Relaxed structures: Na3NbS2Se2

One point defect at a time was put into Na3NbS2Se2: Nb-on-Na antisite (14-fold site); Nb vacancy; Se-on-Nb antisite. The perfect cell has 32 atoms. Its lattice was held, and the atoms relaxed.

Na3NbS2Se2 (Fmm2), relaxed in r2SCAN:
{"group": "Fmm2", "cell": {"a": 9.46, "b": 11.015, "c": 7.561}, "sites": [["Na", "4a", 0, 0, 0.0046], ["Na", "8b", 0.25, 0.25, 0.4061], ["Nb", "4a", 0, 0, 0.4959], ["S", "8d", 0.1917, 0, 0.3181], ["Se", "8c", 0, 0.1892, 0.6649]]}

A neutral Nb-on-Na antisite (14-fold site) in Na3NbS2Se2 (Fmm2), 32-atom cell, spin-polarized, relaxed in HSE06:
32
Lattice="-9.5075 0 0 -4.7537 -5.528 -7.5771 -4.7537 -5.528 7.5771" pbc="T T T"
Nb -9.369 -5.447 -7.463
S -12.651 -5.415 -6.077
S -6.777 -5.461 -5.456
Nb -4.734 -5.433 -4.38
Na -9.07 -5.89 -3.663
Se -14.201 -7.514 -3.071
Se -4.67 -3.409 -2.968
Se -9.481 -8.948 -2.045
S -11.062 -5.436 -1.749
Se -9.457 -1.658 -1.408
S -7.4 -5.589 -1.15
Na -12.164 -7.988 -0.98
Na -16.383 -8.39 -0.891
Na -6.808 -2.726 -0.856
Na -2.524 -2.862 -0.84
Nb -9.458 -5.667 -0.173
Nb -10.017 -10.596 0.226
Na -5.1 -5.626 0.778
Se -9.783 -7.731 1.078
Se -14.297 -8.767 1.216
Se -9.634 -3.832 1.326
Se -4.721 -2.148 1.279
Na -7.244 -8.407 2.716
Na -7.247 -2.773 2.755
Na -11.918 -8.312 2.942
S -12.621 -5.652 2.941
Na -11.819 -2.93 2.936
S -6.702 -5.658 3.023
Na -9.462 -5.781 3.665
Nb -4.86 -5.533 4.371
S -10.866 -5.518 6.076
S -7.48 -5.331 6.465

A neutral Nb-on-Na antisite (14-fold site) in Na3NbS2Se2 (Fmm2), 32-atom cell, spin-polarized, relaxed in PBEsol:
32
Lattice="-9.4443 0 0 -4.7222 -5.4483 -7.3829 -4.7222 -5.4483 7.3829" pbc="T T T"
Nb -9.319 -5.398 -7.306
S -12.562 -5.364 -5.978
S -6.651 -5.399 -5.49
Nb -4.7 -5.358 -4.265
Na -9.073 -5.71 -3.681
Se -14.123 -7.372 -2.884
Se -4.664 -3.388 -2.785
Se -9.47 -8.745 -2.127
S -11.075 -5.323 -1.73
Se -9.378 -1.652 -1.453
S -7.397 -5.492 -1.276
Na -12.097 -7.851 -0.815
Na -6.865 -2.663 -0.67
Na -16.429 -8.297 -0.63
Na -2.432 -2.791 -0.622
Nb -9.41 -5.575 -0.205
Nb -9.872 -10.37 0.016
Na -5.01 -5.436 0.493
Se -9.663 -7.696 1.021
Se -14.185 -8.724 1.316
Se -9.533 -3.738 1.328
Se -4.678 -2.15 1.271
S -12.55 -5.576 2.699
S -6.683 -5.627 2.72
Na -7.126 -2.779 2.88
Na -16.504 -8.377 2.953
Na -11.811 -8.192 2.999
Na -11.753 -2.937 3.048
Na -9.329 -5.721 3.597
Nb -4.875 -5.456 4.117
S -10.867 -5.409 5.86
S -7.411 -5.236 6.207

A neutral Nb-on-Na antisite (14-fold site) in Na3NbS2Se2 (Fmm2), 32-atom cell, spin-polarized, relaxed in r2SCAN:
32
Lattice="-9.4603 0 0 -4.7302 -5.5075 -7.5614 -4.7302 -5.5075 7.5614" pbc="T T T"
Nb -9.361 -5.432 -7.436
S -12.563 -5.427 -6.045
S -6.727 -5.47 -5.433
Nb -4.692 -5.429 -4.328
Na -9.061 -5.878 -3.669
Se -14.125 -7.518 -3.018
Se -4.639 -3.388 -2.931
Se -9.417 -8.878 -2.119
S -11.055 -5.406 -1.745
Se -9.394 -1.652 -1.445
S -7.37 -5.549 -1.191
Na -12.101 -7.961 -0.951
Na -16.304 -8.337 -0.882
Na -2.498 -2.831 -0.793
Na -6.787 -2.716 -0.831
Nb -9.424 -5.642 -0.18
Nb -9.953 -10.534 0.221
Na -5.049 -5.557 0.705
Se -9.731 -7.736 1.065
Se -14.229 -8.727 1.241
Se -9.589 -3.798 1.331
Se -4.704 -2.178 1.272
Na -16.658 -8.382 2.739
Na -7.193 -2.781 2.78
S -12.536 -5.643 2.865
Na -11.858 -8.302 2.971
S -6.678 -5.638 2.963
Na -11.775 -2.926 2.97
Na -9.414 -5.741 3.674
Nb -4.823 -5.508 4.307
S -10.852 -5.488 6.044
S -7.441 -5.301 6.469

A neutral Nb vacancy in Na3NbS2Se2 (Fmm2), 32-atom cell, spin-polarized, relaxed in HSE06:
31
Lattice="-9.5075 0 0 -4.7537 -5.528 -7.5771 -4.7537 -5.528 7.5771" pbc="T T T"
S -6.638 -5.432 -5.277
S -12.508 -5.456 -5.23
Nb -4.831 -5.513 -3.932
Na -9.479 -5.265 -3.681
Se -9.57 -8.911 -2.654
Se -14.33 -7.608 -2.688
Se -4.806 -3.551 -2.516
Se -9.602 -2.362 -2.529
S -11.303 -5.673 -1.262
S -7.634 -5.65 -1.217
Na -11.92 -8.45 -0.785
Na -7.188 -2.834 -0.831
Na -2.439 -2.812 -0.794
Na -7.217 -8.389 -0.734
Na -14.106 -5.676 -0.183
Na -9.506 -0.295 -0.173
Nb -9.479 -5.556 0.064
Se -14.331 -8.932 1.072
Se -4.833 -2.033 1.158
Se -9.458 -3.493 1.34
Se -9.47 -7.477 1.519
S -12.784 -5.351 2.5
Na -2.51 -2.631 2.976
Na -12.097 -8.128 3.069
Na -7.108 -2.599 3.091
Na -16.636 -8.307 3.219
S -4.905 -5.282 3.736
Na -9.931 -5.335 3.814
S -7.89 -5.576 5.983
S -11.498 -5.569 6.177
Nb -9.624 -5.523 7.421

A neutral Nb vacancy in Na3NbS2Se2 (Fmm2), 32-atom cell, spin-polarized, relaxed in PBEsol:
31
Lattice="-9.4443 0 0 -4.7222 -5.4483 -7.3829 -4.7222 -5.4483 7.3829" pbc="T T T"
S -12.416 -5.364 -5.171
S -6.616 -5.348 -5.225
Nb -4.807 -5.421 -3.865
Na -9.438 -5.212 -3.696
Se -14.24 -7.506 -2.599
Se -9.506 -8.775 -2.528
Se -4.787 -3.446 -2.453
Se -9.532 -2.34 -2.431
S -11.271 -5.588 -1.342
S -7.575 -5.562 -1.302
Na -7.151 -2.776 -0.729
Na -2.417 -2.766 -0.686
Na -11.792 -8.331 -0.63
Na -7.199 -8.274 -0.642
Na -14.052 -5.596 -0.177
Na -9.475 -0.233 -0.212
Nb -9.434 -5.467 -0.026
Se -14.24 -8.77 1.08
Se -4.806 -2.023 1.178
Se -9.415 -3.434 1.307
Se -9.426 -7.41 1.42
S -12.657 -5.302 2.406
Na -2.489 -2.593 2.993
Na -11.973 -8.038 3.076
Na -7.077 -2.563 3.092
Na -7.094 -8.151 3.178
Na -9.805 -5.298 3.67
S -4.826 -5.278 3.674
S -7.8 -5.492 5.79
S -11.419 -5.487 5.96
Nb -9.552 -5.437 7.221

A neutral Nb vacancy in Na3NbS2Se2 (Fmm2), 32-atom cell, spin-polarized, relaxed in r2SCAN:
31
Lattice="-9.4603 0 0 -4.7302 -5.5075 -7.5614 -4.7302 -5.5075 7.5614" pbc="T T T"
S -6.612 -5.414 -5.289
S -12.412 -5.439 -5.219
Nb -4.802 -5.494 -3.927
Na -9.463 -5.259 -3.681
Se -14.26 -7.596 -2.676
Se -9.517 -8.838 -2.636
Se -4.787 -3.514 -2.52
Se -9.553 -2.38 -2.519
S -11.282 -5.648 -1.26
S -7.587 -5.627 -1.234
Na -11.855 -8.41 -0.761
Na -7.157 -2.819 -0.825
Na -2.43 -2.805 -0.79
Na -7.183 -8.356 -0.726
Na -14.07 -5.653 -0.177
Na -9.479 -0.292 -0.192
Nb -9.44 -5.53 0.058
Se -14.259 -8.877 1.077
Se -4.807 -2.056 1.152
Se -9.411 -3.466 1.346
Se -9.427 -7.465 1.511
S -12.702 -5.336 2.495
Na -2.494 -2.617 2.976
Na -12.032 -8.12 3.08
Na -7.071 -2.613 3.084
Na -16.544 -8.258 3.206
S -4.873 -5.249 3.728
Na -9.86 -5.32 3.811
S -7.822 -5.553 5.968
S -11.448 -5.548 6.155
Nb -9.57 -5.503 7.411

A neutral Se-on-Nb antisite in Na3NbS2Se2 (Fmm2), 32-atom cell, spin-polarized, relaxed in HSE06:
32
Lattice="-9.5075 0 0 -4.7537 -5.528 -7.5771 -4.7537 -5.528 7.5771" pbc="T T T"
Na -4.754 -5.528 -7.514
S -12.454 -5.528 -5.179
S -6.561 -5.528 -5.179
Na -9.507 -5.528 -3.808
Nb -4.754 -5.528 -3.841
Se -9.507 -8.746 -2.575
Se -14.261 -7.59 -2.554
Se -4.754 -3.466 -2.554
Se -9.507 -2.31 -2.575
S -11.33 -5.528 -1.354
S -7.685 -5.528 -1.354
Na -16.631 -8.305 -0.751
Na -11.892 -8.305 -0.751
Na -7.123 -2.751 -0.751
Na -2.384 -2.751 -0.751
Nb -9.507 -5.528 -0.041
Na -4.754 -5.528 0.084
Se -14.261 -8.993 1.19
Se -4.754 -2.063 1.19
Se -9.507 -7.55 1.299
Se -9.507 -3.506 1.299
S -12.544 -5.528 2.537
S -6.471 -5.528 2.537
Na -16.61 -8.301 3.078
Na -11.912 -8.301 3.078
Na -7.103 -2.755 3.078
Na -2.405 -2.755 3.078
Na -9.507 -5.528 3.83
Se -4.754 -5.528 3.879
S -11.333 -5.528 6.166
S -7.682 -5.528 6.166
Nb -9.507 -5.528 7.486

A neutral Se-on-Nb antisite in Na3NbS2Se2 (Fmm2), 32-atom cell, spin-polarized, relaxed in PBEsol:
32
Lattice="-9.4443 0 0 -4.7222 -5.4483 -7.3829 -4.7222 -5.4483 7.3829" pbc="T T T"
S -12.356 -5.448 -5.122
S -6.533 -5.448 -5.122
Na -9.444 -5.448 -3.758
Nb -4.722 -5.448 -3.777
Se -14.166 -7.505 -2.469
Se -4.722 -3.392 -2.469
Se -9.444 -8.648 -2.416
Se -9.444 -2.249 -2.416
S -11.277 -5.448 -1.417
S -7.611 -5.448 -1.417
Na -16.514 -8.189 -0.628
Na -11.819 -8.189 -0.628
Na -7.069 -2.708 -0.628
Na -2.375 -2.708 -0.628
Nb -9.444 -5.448 -0.101
Na -4.722 -5.448 0.012
Se -14.166 -8.837 1.21
Se -4.722 -2.06 1.21
Se -9.444 -7.459 1.264
Se -9.444 -3.437 1.264
S -12.412 -5.448 2.374
S -6.477 -5.448 2.374
Na -16.502 -8.178 3.088
Na -11.831 -8.178 3.088
Na -7.058 -2.719 3.088
Na -2.386 -2.719 3.088
Na -9.444 -5.448 3.687
Se -4.722 -5.448 3.716
S -11.266 -5.448 5.96
S -7.623 -5.448 5.96
Nb -9.444 -5.448 7.293
Na -4.722 -5.448 7.323

A neutral Se-on-Nb antisite in Na3NbS2Se2 (Fmm2), 32-atom cell, spin-polarized, relaxed in r2SCAN:
32
Lattice="-9.4603 0 0 -4.7302 -5.5075 -7.5614 -4.7302 -5.5075 7.5614" pbc="T T T"
Na -4.73 -5.508 -7.535
S -12.374 -5.508 -5.181
S -6.546 -5.508 -5.181
Na -9.46 -5.508 -3.795
Nb -4.73 -5.508 -3.835
Se -14.19 -7.584 -2.552
Se -4.73 -3.431 -2.552
Se -9.46 -8.693 -2.548
Se -9.46 -2.322 -2.548
S -11.295 -5.508 -1.359
S -7.625 -5.508 -1.359
Na -16.545 -8.274 -0.737
Na -11.836 -8.274 -0.737
Na -7.085 -2.741 -0.737
Na -2.375 -2.741 -0.737
Nb -9.46 -5.508 -0.041
Na -4.73 -5.508 0.07
Se -14.19 -8.934 1.193
Se -4.73 -2.081 1.193
Se -9.46 -7.537 1.301
Se -9.46 -3.478 1.301
S -12.458 -5.508 2.511
S -6.463 -5.508 2.511
Na -16.524 -8.272 3.081
Na -11.857 -8.272 3.081
Na -7.063 -2.743 3.081
Na -2.397 -2.743 3.081
Na -9.46 -5.508 3.828
Se -4.73 -5.508 3.849
S -11.294 -5.508 6.152
S -7.627 -5.508 6.152
Nb -9.46 -5.508 7.481
